Relaxed structures from a DFT study of Ruddlesden-Popper Ba2ZrO4; (001) film at 0% biaxial strain

They can include metastable forms, forms that only their symmetry keeps from distorting, and reference structures, such as a clean host or a free molecule. Many lattices were held, and may come from another functional. Learned potentials proposed many of the starting structures, and made any amorphous part.

A crystal, started in the Ruddlesden–Popper n = 1 structure (Ba2ZrO4), relaxed in PBEsol while clamped as a (001) film:
{"group": "I4/mmm", "cell": {"a": 4.175, "c": 13.325}, "sites": [["Ba", "4e", 0, 0, 0.353], ["O", "4c", 0, 0.5, 0], ["O", "4e", 0, 0, 0.1583], ["Zr", "2a", 0, 0, 0]]}

A crystal, started in the Ruddlesden–Popper n = 1 structure (Ba2ZrO4), relaxed in PBEsol while clamped as a (001) film:
{"group": "P4_2/ncm", "origin": 2, "cell": {"a": 5.904, "c": 13.321}, "sites": [["Ba", "8i", 0.0032, 0.0032, 0.6471], ["O", "4a", 0.25, 0.75, 0], ["O", "4e", 0.25, 0.25, 0.4931], ["O", "8i", 0.0127, 0.0127, 0.1581], ["Zr", "4d", 0, 0, 0]]}

A crystal, started in the Ruddlesden–Popper n = 1 structure (Ba2ZrO4), relaxed in r2SCAN+rVV10 while clamped as a (001) film:
{"group": "I4/mmm", "cell": {"a": 4.182, "c": 13.436}, "sites": [["Ba", "4e", 0, 0, 0.3525], ["O", "4c", 0, 0.5, 0], ["O", "4e", 0, 0, 0.1576], ["Zr", "2a", 0, 0, 0]]}

A crystal, started in the Ruddlesden–Popper n = 1 structure (Ba2ZrO4), relaxed in LDA while clamped as a (001) film:
{"group": "P4_2/ncm", "origin": 2, "cell": {"a": 5.856, "c": 13.208}, "sites": [["Ba", "8i", 0.0031, 0.0031, 0.6472], ["O", "4a", 0.25, 0.75, 0], ["O", "4e", 0.25, 0.25, 0.4927], ["O", "8i", 0.0134, 0.0134, 0.1585], ["Zr", "4d", 0, 0, 0]]}
